Relaxed structures from a DFT study of Sn on Si's site at the Lomer edge dislocation in Si (Fd-3m)

They can include metastable forms and reference structures, such as a clean host or a free molecule. Learned potentials proposed many of the starting structures, and made any amorphous part.

The defect in the dipole's cell (Si559Sn), relaxed in r2SCAN:
560
Lattice="19.118 -19.3038 -1.9265 19.1181 19.3038 1.9234 0 0 15.3992" pbc="T T T"
Si 19.199 -17.249 -0.001
Si 21.216 -15.868 -0.002
Si 17.395 -15.837 0
Si 15.893 -11.678 -0.001
Si 19.626 -11.74 -0.002
Si 23.462 -11.743 0.003
Si 12.127 -11.552 -0.002
Si 25.439 -10.385 0.007
Si 10.194 -10.289 -0.001
Si 14.05 -10.29 -0.001
Si 17.782 -10.318 -0.001
Si 21.549 -10.348 -0.001
Si 8.273 -6.471 -0.001
Si 12.115 -6.471 -0.001
Si 15.825 -6.309 -0.001
Si 19.528 -6.194 -0.002
Si 23.394 -6.167 -0.002
Si 27.349 -6.029 -0.005
Si 31.276 -6.029 -0.005
Si 10.194 -5.237 -0.001
Si 6.491 -5.022 -0.001
Si 13.897 -5.022 -0.001
Si 17.577 -4.815 -0.002
Si 21.392 -4.806 -0.002
Si 25.285 -4.738 -0.001
Si 33.34 -4.739 0
Si 29.312 -4.553 0.024
Si 9.003 -1.244 -0.001
Si 11.385 -1.245 0
Si 5.412 -0.765 0
Si 14.975 -0.765 -0.001
Si 1.542 -0.709 0
Si 18.846 -0.709 -0.001
Si 22.718 -0.665 -0.001
Si 35.907 -0.665 -0.002
Si 26.641 -0.52 0.014
Si 31.985 -0.52 0.014
Si 18.85 -18.593 1.923
Si 17.582 -14.481 1.923
Si 21.392 -14.499 1.925
Si 19.533 -13.105 1.923
Si 23.392 -13.142 1.926
Si 15.826 -12.99 1.924
Si 10.194 -9.009 1.924
Si 14.05 -9.007 1.924
Si 17.782 -8.983 1.924
Si 21.55 -8.955 1.923
Si 25.448 -8.935 1.922
Si 29.312 -8.925 1.921
Si 8.262 -7.745 1.924
Si 12.126 -7.745 1.924
Si 15.893 -7.621 1.924
Si 19.627 -7.561 1.923
Si 23.468 -7.569 1.923
Si 27.375 -7.481 1.92
Si 10.194 -3.992 1.924
Si 6.583 -3.721 1.924
Si 13.805 -3.721 1.924
Si 17.388 -3.459 1.923
Si 21.214 -3.435 1.923
Si 25.16 -3.339 1.923
Si 33.465 -3.34 1.924
Si 29.313 -3.107 1.941
Si 8.505 -2.478 1.924
Si 11.883 -2.478 1.924
Si 4.987 -2.099 1.925
Si 15.401 -2.098 1.923
Si 19.197 -2.053 1.923
Si 23.053 -2.019 1.923
Si 35.571 -2.019 1.922
Si 27.052 -1.888 1.925
Si 31.573 -1.888 1.925
Si 7.939 1.894 1.925
Si 12.448 1.894 1.925
Si 3.938 2.021 1.925
Si 16.45 2.021 1.924
Si 20.307 2.055 1.924
Si 24.098 2.109 1.928
Si 34.528 2.11 1.927
Si 27.625 2.486 1.923
Si 31 2.485 1.924
Si 10.193 3.109 1.925
Si 6.044 3.341 1.925
Si 14.344 3.341 1.925
Si 18.291 3.436 1.924
Si 22.112 3.466 1.926
Si 25.701 3.726 1.924
Si 32.924 3.726 1.923
Si 29.313 4.001 1.925
Si 8.257 7.48 1.925
Si 12.132 7.479 1.925
Si 16.045 7.56 1.93
Si 19.88 7.563 1.924
Si 23.613 7.625 1.923
Si 27.38 7.751 1.923
Si 10.194 8.925 1.924
Si 14.068 8.918 1.934
Si 17.957 8.955 1.925
Si 21.724 8.985 1.924
Si 25.456 9.012 1.923
Si 23.681 12.995 1.923
Si 16.113 13.136 1.925
Si 19.977 13.109 1.924
Si 18.114 14.498 1.924
Si 21.929 14.488 1.923
Si 19.198 -17.25 3.848
Si 21.214 -15.87 3.848
Si 17.395 -15.837 3.846
Si 15.894 -11.678 3.849
Si 19.628 -11.739 3.848
Si 23.468 -11.734 3.847
Si 12.127 -11.552 3.849
Si 25.449 -10.369 3.848
Si 10.194 -10.289 3.849
Si 14.051 -10.29 3.849
Si 17.783 -10.318 3.849
Si 21.551 -10.346 3.848
Si 8.273 -6.471 3.849
Si 12.115 -6.471 3.849
Si 15.826 -6.309 3.849
Si 19.53 -6.194 3.848
Si 23.396 -6.166 3.847
Si 27.35 -6.033 3.847
Si 31.275 -6.034 3.847
Si 10.194 -5.237 3.849
Si 6.49 -5.022 3.849
Si 13.898 -5.022 3.849
Si 17.577 -4.815 3.848
Si 21.394 -4.806 3.848
Si 25.287 -4.738 3.847
Si 33.338 -4.739 3.848
Si 29.312 -4.569 3.848
Si 9.003 -1.245 3.849
Si 11.385 -1.245 3.849
Si 5.411 -0.766 3.85
Si 14.976 -0.765 3.848
Si 1.541 -0.71 3.85
Si 18.848 -0.71 3.848
Si 22.72 -0.665 3.848
Si 35.905 -0.665 3.847
Si 26.66 -0.538 3.848
Si 31.966 -0.537 3.847
Si 7.545 0.544 3.849
Si 12.841 0.544 3.849
Si 3.604 0.667 3.85
Si 16.784 0.668 3.848
Si 20.657 0.711 3.848
Si 24.525 0.771 3.848
Si 34.101 0.772 3.847
Si 28.121 1.249 3.847
Si 30.504 1.249 3.848
Si 6.169 4.739 3.85
Si 14.219 4.738 3.85
Si 21.925 4.822 3.849
Si 25.609 5.028 3.848
Si 33.016 5.028 3.847
Si 29.313 5.247 3.848
Si 19.974 6.198 3.849
Si 23.68 6.313 3.848
Si 27.391 6.478 3.848
Si 31.235 6.479 3.847
Si 17.956 10.347 3.849
Si 21.724 10.321 3.848
Si 25.456 10.296 3.848
Si 14.059 10.368 3.848
Si 16.038 11.734 3.849
Si 19.879 11.742 3.849
Si 23.613 11.683 3.848
Si 12.131 11.823 3.847
Si 22.118 15.844 3.849
Si 18.292 15.869 3.849
Si 20.309 17.251 3.848
Si 10.194 4.57 3.85
Si 18.114 4.804 3.851
Si 8.232 6.033 3.85
Si 12.156 6.033 3.85
Si 16.114 6.161 3.853
Si 18.851 -18.593 5.773
Si 17.579 -14.484 5.773
Si 21.392 -14.5 5.771
Si 19.531 -13.107 5.772
Si 23.392 -13.142 5.769
Si 15.826 -12.991 5.773
Si 10.194 -9.01 5.774
Si 14.05 -9.007 5.774
Si 17.782 -8.983 5.773
Si 21.55 -8.955 5.773
Si 25.448 -8.935 5.773
Si 29.312 -8.926 5.773
Si 8.262 -7.745 5.774
Si 12.126 -7.745 5.774
Si 15.893 -7.621 5.774
Si 19.626 -7.561 5.773
Si 23.468 -7.569 5.772
Si 27.375 -7.481 5.774
Si 10.194 -3.992 5.774
Si 6.583 -3.721 5.774
Si 13.805 -3.721 5.774
Si 17.388 -3.459 5.773
Si 21.214 -3.435 5.772
Si 25.16 -3.339 5.771
Si 33.465 -3.34 5.771
Si 29.313 -3.107 5.755
Si 8.505 -2.477 5.774
Si 11.882 -2.478 5.774
Si 4.987 -2.099 5.775
Si 15.401 -2.098 5.773
Si 19.197 -2.053 5.773
Si 23.054 -2.019 5.773
Si 35.571 -2.019 5.772
Si 27.052 -1.888 5.77
Si 31.573 -1.888 5.769
Si 7.939 1.894 5.774
Si 12.448 1.893 5.774
Si 3.938 2.02 5.774
Si 16.45 2.02 5.773
Si 20.309 2.053 5.773
Si 24.097 2.109 5.768
Si 34.528 2.11 5.767
Si 27.625 2.486 5.77
Si 31 2.485 5.771
Si 10.194 3.108 5.774
Si 6.044 3.341 5.774
Si 14.343 3.34 5.774
Si 18.293 3.433 5.774
Si 22.113 3.466 5.772
Si 25.7 3.726 5.772
Si 32.924 3.726 5.771
Si 29.313 4 5.77
Si 8.257 7.483 5.774
Si 12.131 7.483 5.774
Si 16.038 7.568 5.774
Si 19.879 7.564 5.774
Si 23.613 7.626 5.773
Si 27.38 7.751 5.773
Si 10.194 8.928 5.774
Si 14.058 8.934 5.774
Si 17.955 8.956 5.774
Si 21.723 8.986 5.773
Si 25.456 9.013 5.773
Si 23.681 12.995 5.773
Si 16.111 13.137 5.774
Si 19.976 13.109 5.774
Si 18.112 14.498 5.774
Si 21.928 14.488 5.773
Si 19.198 -17.25 7.698
Si 21.215 -15.868 7.697
Si 17.391 -15.84 7.698
Si 15.892 -11.679 7.698
Si 19.626 -11.741 7.697
Si 23.462 -11.743 7.692
Si 12.126 -11.554 7.698
Si 25.439 -10.384 7.688
Si 10.194 -10.29 7.699
Si 14.049 -10.291 7.698
Si 17.781 -10.319 7.698
Si 21.548 -10.348 7.696
Si 8.273 -6.471 7.699
Si 12.115 -6.471 7.699
Si 15.825 -6.309 7.698
Si 19.528 -6.194 7.698
Si 23.394 -6.167 7.697
Si 27.349 -6.029 7.699
Si 31.276 -6.03 7.699
Si 10.194 -5.237 7.699
Si 6.491 -5.022 7.699
Si 13.897 -5.022 7.698
Si 17.577 -4.815 7.698
Si 21.392 -4.806 7.697
Si 25.285 -4.738 7.695
Si 33.34 -4.739 7.695
Si 29.313 -4.553 7.672
Si 9.003 -1.245 7.698
Si 11.385 -1.245 7.699
Si 5.412 -0.766 7.699
Si 14.975 -0.765 7.698
Si 1.542 -0.709 7.699
Si 18.846 -0.709 7.698
Si 22.718 -0.665 7.697
Si 35.907 -0.665 7.696
Si 26.64 -0.519 7.68
Si 31.985 -0.519 7.68
Si 7.546 0.544 7.699
Si 12.841 0.544 7.699
Si 3.605 0.667 7.699
Si 16.783 0.668 7.698
Si 20.655 0.711 7.698
Si 24.516 0.78 7.69
Si 34.11 0.781 7.688
Si 28.121 1.251 7.694
Si 30.504 1.25 7.695
Si 10.194 4.57 7.698
Si 6.169 4.739 7.698
Si 14.219 4.738 7.698
Si 18.115 4.804 7.697
Si 21.928 4.819 7.698
Si 25.608 5.027 7.697
Si 33.016 5.027 7.696
Si 29.313 5.244 7.696
Si 8.232 6.033 7.698
Si 12.156 6.033 7.698
Si 16.114 6.161 7.695
Si 19.976 6.196 7.698
Si 23.68 6.313 7.697
Si 27.391 6.476 7.697
Si 31.234 6.476 7.696
Si 17.956 10.347 7.699
Si 21.724 10.321 7.698
Si 25.457 10.296 7.698
Si 14.059 10.368 7.7
Si 16.038 11.734 7.699
Si 19.879 11.742 7.699
Si 23.613 11.682 7.698
Si 12.131 11.823 7.7
Si 22.118 15.844 7.698
Si 18.292 15.869 7.698
Si 20.309 17.251 7.698
Si 29.312 -2.979 9.49
Si 18.848 -18.593 9.623
Si 17.579 -14.484 9.623
Si 21.392 -14.499 9.622
Si 19.53 -13.107 9.622
Si 23.393 -13.14 9.621
Si 15.826 -12.992 9.623
Si 10.194 -9.01 9.623
Si 14.049 -9.008 9.623
Si 17.78 -8.984 9.623
Si 21.545 -8.957 9.621
Si 25.432 -8.957 9.609
Si 29.312 -8.932 9.624
Si 8.263 -7.746 9.624
Si 12.125 -7.745 9.623
Si 15.891 -7.621 9.623
Si 19.623 -7.562 9.622
Si 23.462 -7.572 9.62
Si 27.349 -7.515 9.603
Si 10.194 -3.992 9.624
Si 6.584 -3.721 9.624
Si 13.804 -3.721 9.623
Si 17.387 -3.459 9.622
Si 21.213 -3.435 9.622
Si 25.165 -3.34 9.619
Si 33.46 -3.341 9.619
Si 8.506 -2.477 9.623
Si 11.882 -2.478 9.624
Si 4.987 -2.098 9.624
Si 15.4 -2.097 9.623
Si 19.196 -2.052 9.622
Si 23.056 -2.019 9.622
Si 35.568 -2.019 9.621
Si 27.041 -1.858 9.596
Si 31.584 -1.859 9.596
Si 7.939 1.894 9.624
Si 12.449 1.894 9.624
Si 3.938 2.02 9.624
Si 16.451 2.021 9.623
Si 20.309 2.054 9.623
Si 24.103 2.104 9.622
Si 34.523 2.105 9.621
Si 27.625 2.484 9.619
Si 31.001 2.484 9.62
Si 10.193 3.109 9.623
Si 6.043 3.341 9.623
Si 14.344 3.341 9.623
Si 18.292 3.436 9.623
Si 22.116 3.463 9.623
Si 25.701 3.726 9.622
Si 32.924 3.726 9.621
Si 29.313 3.999 9.621
Si 8.256 7.48 9.623
Si 12.132 7.479 9.622
Si 16.045 7.56 9.619
Si 19.881 7.563 9.623
Si 23.614 7.624 9.622
Si 27.381 7.749 9.622
Si 10.194 8.924 9.623
Si 14.068 8.919 9.615
Si 17.958 8.954 9.623
Si 21.725 8.985 9.622
Si 25.457 9.011 9.622
Si 23.682 12.995 9.623
Si 16.113 13.136 9.624
Si 19.977 13.109 9.623
Si 18.113 14.498 9.623
Si 21.929 14.488 9.623
Si 19.198 -17.25 11.548
Si 21.215 -15.868 11.547
Si 17.391 -15.84 11.547
Si 15.893 -11.679 11.548
Si 19.626 -11.74 11.547
Si 23.465 -11.738 11.547
Si 12.126 -11.554 11.548
Si 25.444 -10.377 11.547
Si 10.194 -10.29 11.548
Si 14.05 -10.291 11.548
Si 17.782 -10.319 11.548
Si 21.549 -10.347 11.547
Si 8.275 -6.472 11.549
Si 12.113 -6.471 11.548
Si 15.82 -6.309 11.548
Si 19.516 -6.195 11.547
Si 23.363 -6.169 11.547
Si 27.216 -6.134 11.546
Si 31.409 -6.136 11.547
Si 10.194 -5.237 11.549
Si 6.494 -5.022 11.549
Si 13.894 -5.022 11.548
Si 17.569 -4.815 11.548
Si 21.374 -4.806 11.547
Si 25.243 -4.745 11.547
Si 33.381 -4.746 11.547
Sn 29.313 -4.561 11.548
Si 9.003 -1.244 11.548
Si 11.385 -1.244 11.549
Si 5.411 -0.765 11.549
Si 14.976 -0.765 11.548
Si 1.54 -0.709 11.549
Si 18.849 -0.709 11.548
Si 22.723 -0.666 11.548
Si 35.902 -0.666 11.546
Si 26.665 -0.534 11.547
Si 31.96 -0.534 11.546
Si 7.545 0.544 11.549
Si 12.842 0.545 11.549
Si 3.603 0.667 11.549
Si 16.784 0.668 11.548
Si 20.658 0.711 11.548
Si 24.528 0.771 11.548
Si 34.097 0.771 11.546
Si 28.122 1.255 11.546
Si 30.503 1.254 11.547
Si 10.194 4.57 11.548
Si 6.168 4.739 11.548
Si 14.22 4.738 11.548
Si 18.114 4.805 11.548
Si 21.928 4.819 11.548
Si 25.609 5.026 11.547
Si 33.016 5.026 11.547
Si 29.313 5.242 11.547
Si 8.231 6.032 11.548
Si 12.157 6.032 11.548
Si 16.112 6.163 11.548
Si 19.976 6.196 11.548
Si 23.681 6.312 11.547
Si 27.392 6.475 11.547
Si 31.234 6.476 11.546
Si 14.075 10.346 11.535
Si 17.96 10.345 11.547
Si 21.727 10.32 11.547
Si 25.458 10.295 11.547
Si 16.044 11.732 11.547
Si 19.883 11.741 11.548
Si 23.615 11.682 11.547
Si 12.156 11.788 11.53
Si 22.119 15.844 11.548
Si 18.293 15.869 11.548
Si 20.31 17.251 11.547
Si 18.851 -18.593 13.473
Si 17.579 -14.484 13.472
Si 21.393 -14.498 13.472
Si 19.531 -13.107 13.472
Si 23.393 -13.14 13.473
Si 15.826 -12.991 13.473
Si 10.194 -9.01 13.473
Si 14.049 -9.008 13.473
Si 17.78 -8.984 13.473
Si 21.546 -8.957 13.473
Si 25.432 -8.958 13.486
Si 29.312 -8.932 13.47
Si 8.262 -7.746 13.474
Si 12.125 -7.745 13.473
Si 15.892 -7.621 13.473
Si 19.623 -7.562 13.473
Si 23.462 -7.572 13.474
Si 27.349 -7.515 13.49
Si 10.194 -3.992 13.474
Si 6.584 -3.721 13.474
Si 13.804 -3.721 13.473
Si 17.387 -3.458 13.473
Si 21.213 -3.435 13.473
Si 25.164 -3.34 13.475
Si 33.461 -3.341 13.475
Si 8.506 -2.477 13.474
Si 11.882 -2.477 13.474
Si 4.987 -2.098 13.474
Si 15.4 -2.097 13.473
Si 19.196 -2.052 13.473
Si 23.055 -2.019 13.473
Si 35.569 -2.019 13.472
Si 27.041 -1.859 13.498
Si 31.585 -1.859 13.498
Si 7.939 1.894 13.474
Si 12.449 1.894 13.474
Si 3.938 2.02 13.474
Si 16.451 2.021 13.473
Si 20.309 2.054 13.473
Si 24.103 2.104 13.473
Si 34.523 2.105 13.472
Si 27.624 2.484 13.473
Si 31.001 2.483 13.474
Si 10.193 3.109 13.474
Si 6.043 3.341 13.474
Si 14.344 3.341 13.474
Si 18.292 3.436 13.473
Si 22.116 3.463 13.473
Si 25.701 3.726 13.473
Si 32.924 3.726 13.472
Si 29.313 3.998 13.473
Si 8.255 7.479 13.474
Si 12.133 7.479 13.474
Si 16.041 7.565 13.474
Si 19.88 7.563 13.473
Si 23.614 7.624 13.472
Si 27.381 7.749 13.472
Si 10.194 8.919 13.474
Si 14.062 8.927 13.474
Si 17.957 8.956 13.474
Si 21.725 8.985 13.473
Si 25.457 9.011 13.472
Si 23.687 12.994 13.472
Si 16.145 13.135 13.474
Si 19.991 13.108 13.473
Si 18.133 14.498 13.473
Si 21.937 14.488 13.473
Si 29.313 -2.979 13.605
Si 7.546 0.545 15.399
Si 12.841 0.545 15.399
Si 3.605 0.668 15.399
Si 16.783 0.668 15.398
Si 20.655 0.711 15.398
Si 24.516 0.78 15.406
Si 34.11 0.78 15.404
Si 28.121 1.251 15.399
Si 30.505 1.251 15.4
Si 10.194 4.57 15.399
Si 6.169 4.739 15.399
Si 14.219 4.738 15.399
Si 18.114 4.806 15.398
Si 21.928 4.819 15.398
Si 25.608 5.027 15.398
Si 33.016 5.027 15.397
Si 29.313 5.244 15.398
Si 8.231 6.032 15.399
Si 12.157 6.032 15.399
Si 16.112 6.164 15.399
Si 19.976 6.197 15.398
Si 23.68 6.313 15.398
Si 27.391 6.476 15.398
Si 31.234 6.476 15.397
Si 14.075 10.346 15.414
Si 17.96 10.346 15.4
Si 21.727 10.32 15.398
Si 25.458 10.295 15.397
Si 16.044 11.732 15.4
Si 19.883 11.741 15.398
Si 23.615 11.682 15.397
Si 12.157 11.788 15.417
Si 22.119 15.844 15.398
Si 18.294 15.869 15.399
Si 20.31 17.252 15.398
